Relaxed point defects in Zn2SnSiAs4 (I-4)

Each is one defect in a periodic cell, named by the atoms that it adds and removes. Nearby atoms may have rearranged, and its site needn't be the most stable one. Unless it was free, the lattice is the bulk crystal's, which may come from another functional.

One As vacancy (As23Si6Sn6Zn12, charge -2, atomic moments summing to 0.5 μB), relaxed in r2SCAN:
47
Lattice="2.8663 -8.5989 -5.6781 2.8663 8.5989 -5.6781 8.5989 -2.8663 5.6781" pbc="T T T"
Si 8.203 -0.01 -8.801
Zn 5.698 -2.833 -8.521
Zn 5.466 3.124 -8.342
As 4.21 -4.276 -7.23
As 7.295 -1.546 -7.181
As 4.194 1.403 -7.181
Zn 8.585 -2.95 -5.652
Sn 5.789 -0.06 -5.695
Zn 2.885 2.871 -5.677
Sn 5.368 -6.012 -5.562
Zn 3.551 -8.375 -5.168
As 7.081 -4.292 -4.274
As 13.023 -4.054 -4.228
As 10.01 -1.557 -4.199
As 4.259 -1.54 -4.177
As 7.197 1.555 -4.187
As 4.295 4.209 -4.184
Zn 8.484 -5.772 -2.872
Si 5.757 -2.901 -2.922
Si 11.46 -2.889 -2.889
Zn 8.608 -0.002 -2.859
Zn 2.898 0.022 -2.81
Si 5.726 2.864 -2.836
As 6.921 -7.301 -1.681
As 4.479 -4.39 -1.561
As 10.116 -4.348 -1.562
As 7.028 -1.417 -1.531
As 10.172 1.427 -1.523
As 4.377 1.474 -1.479
As 7.095 4.329 -1.521
As 10.339 -10.123 -1.389
As 1.361 -1.35 -1.398
Sn 8.585 -8.618 -0.122
Zn 5.831 -5.832 -0.064
Zn 11.499 -5.727 -0.072
Sn 2.954 -2.894 -0.024
Sn 8.618 -2.852 -0.031
Zn 5.681 0.006 -0.033
Sn 8.654 2.903 0.02
As 9.99 -6.968 1.449
As 7.142 -4.395 1.482
As 4.284 -1.293 1.537
As 10.058 -1.304 1.506
As 7.13 1.325 1.48
Si 8.576 0.022 2.849
Si 8.626 -5.654 2.873
Zn 5.813 -2.803 2.882

One As vacancy (As23Si6Sn6Zn12, charge -4, atomic moments summing to 0.5 μB), loosely relaxed in r2SCAN:
47
Lattice="2.8663 -8.5989 -5.6781 2.8663 8.5989 -5.6781 8.5989 -2.8663 5.6781" pbc="T T T"
Zn 5.7 -2.906 -8.457
As 4.306 1.475 -7.303
As 7.297 -1.501 -7.222
As 4.2 -4.321 -7.129
Zn 8.567 -2.939 -5.675
Sn 5.757 -0.052 -5.723
Zn 2.95 2.858 -5.736
Zn 3.431 -8.39 -5.187
Sn 5.1 -6.09 -5.216
As 7.05 -4.274 -4.279
As 12.995 -4.13 -4.195
As 10.035 -1.561 -4.222
As 7.227 1.552 -4.246
As 4.308 4.188 -4.18
As 4.257 -1.515 -4.142
Si 5.247 -8.467 -3.195
Zn 3.16 -5.862 -3.152
Zn 8.475 -5.722 -2.858
Si 5.772 -2.886 -2.884
Si 11.487 -2.872 -2.871
Zn 8.604 -0.011 -2.884
Si 5.725 2.796 -2.838
Zn 2.908 0.059 -2.737
As 6.937 -7.282 -1.675
As 4.452 -4.369 -1.568
As 10.125 -4.317 -1.534
As 7.016 -1.374 -1.502
As 10.163 1.413 -1.534
As 7.081 4.312 -1.545
As 10.316 -10.118 -1.413
As 1.312 -1.36 -1.41
As 4.304 1.577 -1.394
Sn 8.625 -8.55 -0.104
Zn 5.859 -5.768 -0.107
Zn 11.458 -5.733 -0.012
Sn 2.944 -2.873 -0.024
Sn 8.612 -2.822 -0.014
Zn 5.604 0.038 -0.021
Sn 8.623 2.879 0.011
As 10.065 -7.044 1.545
As 7.149 -4.394 1.487
As 10.084 -1.281 1.499
As 7.113 1.322 1.495
As 4.222 -1.254 1.566
Si 8.642 -5.695 2.842
Zn 5.782 -2.773 2.876
Si 8.591 0.038 2.865

Zn in place of one As atom (As23Si6Sn6Zn13, charge +1), loosely relaxed in r2SCAN:
48
Lattice="2.8663 -8.5989 -5.6781 2.8663 8.5989 -5.6781 8.5989 -2.8663 5.6781" pbc="T T T"
Zn 5.82 -2.838 -8.518
Zn 5.545 3.07 -8.384
Si 8.551 -0.123 -8.324
As 4.184 -4.202 -7.289
As 4.262 1.405 -7.176
As 7.324 -1.62 -7.018
Sn 5.499 -5.793 -5.74
Zn 8.612 2.85 -5.671
Zn 2.934 2.891 -5.686
Sn 5.794 -0.052 -5.628
Sn 11.448 -0.023 -5.644
Zn 8.613 -3.045 -5.546
As 7.075 -4.331 -4.165
As 13.036 -4.111 -4.16
As 4.257 -1.554 -4.171
As 4.314 4.2 -4.169
As 10.003 -1.587 -4.139
As 7.21 1.553 -4.144
Zn 4.299 -7.373 -3.997
Si 5.73 -2.882 -2.871
Zn 2.903 0.048 -2.881
Zn 8.561 -5.783 -2.843
Si 11.486 -2.866 -2.842
Zn 8.604 -0.001 -2.827
Si 5.746 2.872 -2.819
As 10.107 -9.944 -1.624
As 10.132 -4.33 -1.552
As 7.051 -7.191 -1.462
As 4.435 -4.333 -1.513
As 1.372 -1.383 -1.538
As 7.021 -1.397 -1.519
As 4.379 1.443 -1.505
As 10.21 1.398 -1.54
As 7.093 4.34 -1.498
Zn 11.49 -5.702 -0.072
Sn 2.885 -2.846 0.01
Sn 8.609 -2.837 -0.045
Zn 5.709 0.044 -0.026
Sn 8.695 2.894 -0.039
As 10.056 -7 1.438
As 7.156 1.383 1.435
As 7.149 -4.377 1.477
As 4.294 -1.257 1.521
As 10.077 -1.296 1.46
Si 8.618 0.079 2.743
Si 8.601 -5.692 2.819
Zn 5.713 -2.858 2.796
Zn 8.425 -2.883 5.424
